Relaxed surfaces of CaReSiO5 (C2/c)

Miller indices refer to the conventional cell with roughly a = 6.7 Å, b = 8.8 Å, c = 7.2 Å, beta = 114.5°. A slab's termination, or an adsorbate's site, needn't be the most stable one. Unless it was free, the lattice is the bulk crystal's, which may come from another functional.

A (11-1) slab (12 Ca, 60 O, 12 Re and 12 Si atoms), relaxed in r2SCAN:
96
Lattice="7.5252 0 0 -3.227 10.5192 0 0 0 29.5779" pbc="T T F"
O -1.303 8.866 7.978
O 0.921 3.644 8.251
Ca 3.303 8.33 8.253
Ca 4.441 2.978 8.618
Re 0.272 9.572 8.585
O 1.145 7.693 8.708
O 2.125 10.211 8.746
O 3.035 0.982 8.805
O 6.458 2.005 9.044
O 5.978 4.766 9.113
O 4.873 7.202 9.239
O 3.46 4.873 9.307
O -3.023 10.087 9.28
Si 6.472 0.509 9.638
Re 0.03 3.655 9.691
Si 4.783 5.664 9.747
Re -1.633 8.822 9.958
Si 1.011 6.956 10.203
Si 2.614 1.343 10.374
O 0.911 5.357 10.484
O 1.434 2.399 10.613
O 3.945 2.217 10.863
O -0.32 7.577 10.925
O 2.33 7.596 10.951
O 6.184 0.477 11.248
O -0.924 10.471 11.163
O -0.967 3.374 11.359
O 4.705 5.74 11.395
Ca 2.69 4.219 11.552
O -2.604 8.61 11.612
Ca 0.935 9.264 12.133
Re 5.401 2.04 12.319
Re 3.747 7.264 12.384
Ca -1.079 5.204 12.785
Ca -2.732 10.477 12.842
O 2.613 5.891 13.136
O 4.299 0.758 13.214
O 4.582 3.556 13.439
O 2.864 8.789 13.458
O 6.791 1.794 13.775
O 0.698 4.053 13.879
O 5.131 7.019 13.88
O -0.871 9.321 13.9
O 0.174 6.896 13.99
O 1.782 1.617 14.056
Si 0.525 2.549 14.501
Si -1.091 7.802 14.475
Re 3.245 0.447 14.806
Re 1.609 5.647 14.759
Si 4.33 3.545 15.064
Si 2.718 8.81 15.09
O 3.073 4.477 15.509
O 1.454 9.717 15.575
O 4.156 2.04 15.687
O 2.499 7.292 15.665
O 4.022 9.593 15.685
O 5.589 4.3 15.791
O 0.272 2.538 16.126
O -1.237 7.823 16.107
O 2.241 0.203 16.429
O 0.556 5.336 16.351
Ca 4.359 6.136 16.724
Ca 5.933 0.89 16.781
Re -0.547 4.053 17.246
Re -2.119 9.349 17.181
Ca 0.693 7.349 17.432
Ca 2.164 1.875 18.012
O 4.232 8.003 17.952
O 0.15 0.353 18.169
O 5.822 2.72 18.206
O -1.329 5.617 18.318
O 2.552 6.142 18.402
O -0.703 9.016 18.614
O 1.948 9.036 18.64
O 0.91 3.877 18.702
O 3.421 3.695 18.951
O 3.944 0.736 19.081
Si 2.241 4.751 19.191
Si 0.617 9.657 19.362
Re 3.261 7.791 19.607
Si 0.071 0.43 19.817
Re 4.825 2.438 19.874
Si -1.618 5.584 19.928
O 1.395 1.221 20.257
O 4.651 6.526 20.285
O 4.28 9.411 20.326
O 6.402 1.328 20.452
O 5.921 4.088 20.521
O 1.821 5.112 20.76
O -0.497 6.401 20.821
Ca 0.414 3.116 20.947
O 0.483 8.92 20.856
Re 1.356 7.041 20.979
O 3.933 2.449 21.313
Ca -1.675 8.282 21.311
O 2.931 7.747 21.586

A (11-1) slab (12 Ca, 60 O, 12 Re and 12 Si atoms), relaxed in r2SCAN with the first 44 atoms held:
96
Lattice="7.5252 0 0 -3.227 10.5192 0 0 0 30.0234" pbc="T T F"
Re 5.376 2.029 11.962
Re 3.763 7.288 11.962
Ca 0.539 0.001 12.363
Ca -1.075 5.261 12.363
O 4.302 0.67 12.808
O 2.688 5.93 12.808
O 4.489 3.517 13.082
O 2.876 8.777 13.082
O 6.789 1.77 13.415
O 0.727 4.065 13.447
O 5.176 7.03 13.415
O -0.887 9.325 13.447
O 1.814 1.654 13.589
O 0.2 6.914 13.589
Si 0.539 2.556 14.064
Si -1.075 7.816 14.064
Re 3.227 0.413 14.388
Re 1.614 5.673 14.388
Si 4.302 3.53 14.712
Si 2.688 8.789 14.712
O 3.027 4.432 15.187
O 1.413 9.692 15.187
O 4.114 2.021 15.329
O 2.5 7.28 15.329
O 5.576 4.316 15.361
O 3.963 9.575 15.361
O 0.351 2.569 15.694
O -1.262 7.829 15.694
O 2.152 0.156 15.968
O 0.539 5.416 15.968
Ca 5.915 0.825 16.413
Ca 4.302 6.085 16.413
Re -0.536 4.057 16.814
Re -2.149 9.317 16.814
Ca 2.152 2.03 17.215
Ca 0.539 7.289 17.215
O 5.915 2.699 17.661
O 4.302 7.958 17.661
O 0.191 0.286 17.934
O -1.422 5.546 17.934
O 3.954 0.834 18.299
O 0.878 3.799 18.267
O 2.34 6.094 18.299
O -0.736 9.059 18.267
O 2.703 1.676 8.247
Ca 4.461 2.947 8.176
O 1.089 6.935 8.247
Ca 2.847 8.207 8.176
O 6.559 1.98 8.667
O -1.459 4.765 8.728
O 4.946 7.239 8.667
O -3.072 10.025 8.728
O 3.504 4.878 8.886
O 1.89 10.138 8.886
Si 6.437 0.444 9.262
Si 4.823 5.703 9.262
Re -0.065 3.58 9.558
Re -1.678 8.839 9.558
Si 2.571 1.5 9.809
Si 0.957 6.759 9.809
O 1.371 2.452 10.432
O 0.771 5.241 10.435
O -0.243 7.712 10.432
O -0.843 10.5 10.435
O 3.942 2.215 10.486
O 2.328 7.475 10.486
O 6.376 0.579 10.918
O 4.762 5.839 10.918
O 6.421 3.41 11.069
O 4.807 8.669 11.069
Ca 2.788 4.205 11.297
Ca 1.174 9.464 11.297
O 3.427 3.646 18.589
O 1.813 8.906 18.589
Si 2.156 4.612 18.929
Si 0.542 9.872 18.929
Re 4.876 2.441 19.421
Re 3.262 7.701 19.421
Si 0.09 0.303 19.542
Si -1.523 5.563 19.542
O 6.416 1.3 19.929
O 4.802 6.559 19.929
O 1.386 1.084 20.103
O 5.882 4.063 20.146
O -0.227 6.344 20.103
O 4.268 9.323 20.146
O 1.855 4.807 20.528
O 0.242 10.066 20.528
Ca 0.27 3.003 20.905
Ca -1.344 8.262 20.905
Re 3.174 1.45 21.166
Re 1.561 6.709 21.166
O 4.816 2.123 21.461
O 3.203 7.383 21.461
O 2.075 2.439 22.129
O 0.461 7.698 22.129

A (100) slab (8 Ca, 40 O, 8 Re and 8 Si atoms), relaxed in r2SCAN:
64
Lattice="7.243 0 0 0 8.7559 0 0 0 26.2821" pbc="T T F"
O 6.596 3.779 7.773
O 2.974 4.97 7.772
O 1.324 1.809 7.93
O 4.945 6.939 7.931
O 3.901 0.726 8.336
O 0.28 8.022 8.337
Ca 4.307 3.125 8.46
Ca 0.686 5.624 8.461
Re 1.967 0.115 8.634
Re 5.588 8.633 8.634
Si 0.173 2.731 8.657
Si 3.795 6.017 8.657
O 6.309 1.711 9.345
O 2.687 7.037 9.345
O 0.999 3.641 9.762
O 4.62 5.106 9.762
O 2.052 0.594 10.513
O 5.676 8.154 10.513
O 3.847 2.555 10.933
O 0.226 6.192 10.933
Si 2.681 1.642 11.614
O 6.22 3.718 11.645
Re 0.799 4.336 11.63
Re 4.42 4.41 11.63
O 2.599 5.029 11.645
Si 6.303 7.104 11.614
Ca 6.103 1.467 11.672
Ca 2.479 7.279 11.672
O 1.455 2.494 12.277
O 5.077 6.253 12.276
O 3.366 0.616 12.684
O 6.988 8.13 12.684
O 4.176 3.752 13.598
O 0.555 4.994 13.598
O 6.088 1.875 14.006
O 2.466 6.872 14.005
O 1.322 0.651 14.637
Ca 1.442 2.901 14.611
Ca 5.061 5.845 14.61
O 4.944 8.096 14.637
Re 6.744 0.032 14.652
Si 4.861 2.726 14.668
Si 1.24 6.02 14.668
Re 3.123 8.714 14.652
O 3.696 1.814 15.349
O 0.074 6.932 15.349
O 5.488 3.776 15.769
O 1.869 4.972 15.769
O 6.544 0.728 16.52
O 2.922 8.019 16.52
O 1.234 2.659 16.938
O 4.855 6.089 16.937
Si 0.126 1.639 17.625
Re 5.576 4.255 17.648
Re 1.954 4.493 17.649
Si 3.748 7.108 17.625
Ca 3.235 1.246 17.821
Ca 6.857 7.503 17.822
O 3.641 3.644 17.945
O 0.02 5.104 17.946
O 6.219 2.561 18.351
O 2.598 6.187 18.352
O 0.947 0.592 18.51
O 4.568 8.157 18.51

A (11-2) slab (16 Ca, 80 O, 16 Re and 16 Si atoms), relaxed in r2SCAN:
128
Lattice="11.0031 0 0 -4.7607 10.5181 0 0 0 29.2489" pbc="T T F"
O 1.462 3.516 8.091
O 6.964 3.517 8.092
O -1.31 8.893 8.369
O 4.191 8.893 8.369
O 2.369 0.989 8.624
O 7.869 0.989 8.624
Si 2.441 2.591 9.004
Si 7.942 2.591 9.004
O 4.021 2.919 9.391
O 9.523 2.918 9.39
Re -2.43 9.742 9.373
Re 3.07 9.742 9.373
O -1.113 5.852 9.495
O 4.389 5.852 9.496
Re 0.224 4.242 9.605
Re 5.726 4.243 9.605
O 1.605 5.689 9.65
O 7.106 5.69 9.65
Ca 0.385 7.739 9.556
Ca 5.886 7.739 9.557
Si -2.496 6.236 10.269
Si 3.005 6.236 10.269
O 1.482 2.753 10.368
O 6.983 2.753 10.369
O -2.756 7.848 10.353
O 2.745 7.848 10.354
Ca -0.397 1.128 10.526
Ca 5.104 1.128 10.526
O -0.266 9.494 10.963
O 5.234 9.494 10.963
O -3.115 10.412 10.966
O 2.386 10.413 10.966
O -0.008 4.434 11.527
O 5.494 4.434 11.527
O -2.468 5.662 11.846
O 3.033 5.661 11.847
O -0.062 7.229 12.259
O 5.439 7.229 12.259
Si -0.349 8.849 12.413
Si 5.152 8.849 12.414
Ca 1.933 3.549 12.507
Ca 7.434 3.549 12.508
O 3.274 1.446 12.689
O 8.775 1.446 12.689
O 0.356 1.724 12.789
O 5.857 1.725 12.79
Re 1.707 0.145 12.952
Re 7.208 0.145 12.952
Re -0.782 5.448 12.957
Re 4.72 5.448 12.957
O -1.745 9.124 13.243
O 3.756 9.124 13.244
O 0.915 9.379 13.319
O 6.418 9.379 13.319
Ca 2.072 7.349 13.441
Ca 7.574 7.349 13.441
Si 4.479 2.052 13.621
Si 9.98 2.052 13.621
O -1.393 3.639 13.735
O 4.108 3.639 13.735
O 0.975 5.279 14.097
O 6.477 5.279 14.097
O -1.682 6.288 14.431
O 3.819 6.288 14.432
O 1.699 0.455 14.817
O 7.2 0.455 14.818
O 4.543 1.464 15.152
O 10.044 1.464 15.151
O 1.41 3.104 15.514
O 6.911 3.104 15.514
Si 1.04 4.691 15.628
Si 6.541 4.691 15.628
Ca -1.315 9.912 15.807
Ca 4.186 9.912 15.808
O -0.158 7.882 15.93
O 5.343 7.882 15.93
O -2.999 8.137 16.005
O 2.503 8.137 16.006
Re 0.799 1.295 16.292
Re 6.3 1.295 16.292
Re -1.69 6.598 16.297
Re 3.812 6.598 16.297
O -0.339 5.018 16.459
O 5.163 5.018 16.46
O 2.245 5.297 16.56
O 7.746 5.297 16.56
Ca 3.585 3.194 16.741
Ca 9.087 3.194 16.741
Si 1.107 8.412 16.836
Si 6.608 8.412 16.835
O 0.82 10.032 16.99
O 6.322 10.032 16.99
O 2.485 1.082 17.402
O 7.987 1.081 17.403
O 0.024 2.309 17.722
O 5.526 2.309 17.722
O -1.629 6.848 18.283
O 3.873 6.849 18.283
O 1.024 7.767 18.286
O 6.526 7.767 18.285
Ca 0.414 5.615 18.723
Ca 5.916 5.615 18.723
O -1.465 3.99 18.88
O 4.036 3.99 18.88
O -1.988 9.413 18.895
O 3.513 9.413 18.896
Si 2.514 0.507 18.98
Si 8.015 0.507 18.98
O 3.913 1.054 19.599
O 9.415 1.053 19.599
Re -0.207 2.5 19.644
Re 5.294 2.501 19.644
Ca 0.372 9.522 19.693
Ca 5.874 9.522 19.692
O 1.129 0.891 19.753
O 6.631 0.891 19.754
O 1.497 3.824 19.858
O 6.998 3.825 19.859
Re -2.313 7.519 19.876
Re 3.188 7.519 19.876
Si 3.077 4.152 20.245
Si 8.579 4.152 20.245
O -2.351 5.754 20.625
O 3.149 5.754 20.625
O -3.433 8.368 20.88
O 2.067 8.368 20.88
O -1.445 3.226 21.157
O 4.056 3.227 21.158

A (20-1) slab (16 Ca, 80 O, 16 Re and 16 Si atoms, net moment 4 μB), relaxed in r2SCAN:
128
Lattice="8.7559 0 0 0 13.1826 0 0 0 28.3318" pbc="T T F"
O 8.67 9.442 6.746
Si 5.909 8.581 7.611
O 3.583 5.601 8.115
Ca 7.858 2.207 8.163
O 6.263 4.176 8.238
O 1.831 10.67 8.215
Re 0.044 9.988 8.327
O 0.75 0.849 8.456
O 5.302 7.368 8.473
O 6.914 9.337 8.741
O 8.065 11.635 8.728
O 3.809 12.572 8.725
Re 4.33 4.077 8.787
O 8.195 6.143 8.829
O 2.709 3.259 8.912
Si 2.834 11.414 9.25
Si 7.212 5.001 9.323
Ca 1.436 5.208 9.406
Ca 5.772 11.705 9.549
O 6.928 0.769 9.649
O 8.205 3.749 9.826
O 2.515 7.258 9.762
Ca 2.818 1.204 9.867
O 4.961 2.467 9.943
Re 4.338 6.393 9.873
O 0.558 9.044 9.946
O 3.851 10.292 9.89
Re 0.059 13.068 9.95
O 1.818 12.114 10.37
O 6.226 5.63 10.473
Ca 7.211 7.841 10.599
Si 5.945 1.489 10.788
Si 1.591 8.074 10.81
O 0.597 1.365 11
O 4.932 7.824 11.015
O 5.014 0.287 11.376
O 1.751 3.972 11.44
O 0.55 7.029 11.499
O 6.22 10.32 11.454
Re 8.746 3.061 11.714
O 3.715 5.691 11.702
Re 4.333 9.575 11.699
O 8.093 12.151 11.66
O 6.843 2.235 11.93
O 2.408 8.896 11.954
Si 2.744 4.674 12.507
O 8.054 4.702 12.459
O 3.743 11.226 12.455
Si 7.146 11.163 12.516
Ca 1.455 11.419 12.617
Ca 5.791 4.916 12.685
O 2.49 0.467 13.042
O 6.89 7.149 13.049
O 3.79 3.663 13.226
Re 4.37 12.87 13.245
Re 8.742 6.302 13.327
O 8.209 10.186 13.258
O 0.599 2.464 13.567
O 1.873 5.513 13.626
O 4.895 8.966 13.583
O 6.242 12.026 13.579
Si 1.601 1.28 14.139
O 4.982 1.302 14.086
Ca 7.223 1.315 14.141
O 0.604 7.873 14.245
Ca 2.845 7.861 14.191
Si 5.979 7.896 14.193
O 0.517 0.209 14.748
O 6.251 3.662 14.706
O 4.977 6.712 14.764
O 1.864 10.332 14.752
Re 4.364 2.874 15.005
O 8.168 5.513 15.106
Re 8.748 9.488 15.087
O 3.831 12.173 15.074
O 2.513 2.027 15.283
O 6.868 8.709 15.29
Ca 1.413 4.259 15.647
Ca 5.833 10.939 15.715
Si 7.122 4.502 15.825
Si 2.768 11.195 15.816
O 3.676 4.474 15.873
O 8.121 11.132 15.876
O 6.786 0.279 16.378
O 2.465 6.941 16.402
O 8.093 3.485 16.63
Re 4.368 6.115 16.617
Re 8.711 12.784 16.633
O 3.715 10.207 16.672
O 4.928 2.147 16.833
O 6.129 5.204 16.892
O 1.842 12.038 16.878
O 0.636 8.889 16.956
O 0.554 1.352 17.317
O 4.975 7.811 17.332
Si 5.969 1.102 17.522
Si 1.567 7.687 17.544
Ca 2.833 1.334 17.733
O 1.848 3.546 17.858
O 6.196 10.245 17.962
O 4.936 0.132 18.386
O 0.583 6.708 18.389
Re 4.437 9.29 18.382
O 8.229 12.067 18.442
Re 8.716 2.782 18.459
O 3.827 5.427 18.506
Ca 7.196 7.972 18.464
O 6.893 1.917 18.57
O 2.55 8.407 18.683
Ca 1.394 10.653 18.783
Ca 5.814 3.967 18.926
Si 2.834 4.175 19.009
Si 7.212 10.944 19.082
O 7.087 5.916 19.42
O 3.817 3.032 19.503
Re 8.708 5.099 19.545
O 8.187 9.786 19.607
O 3.687 10.723 19.604
O 2.536 13.021 19.591
O 0.924 1.808 19.858
O 5.128 8.326 19.875
Re 4.422 12.37 20.004
O 1.885 4.999 20.094
O 6.209 11.689 20.117
O 7.96 3.575 20.217
Ca 3.48 6.969 20.169
Si 1.531 0.595 20.72
O 4.292 12.916 21.586
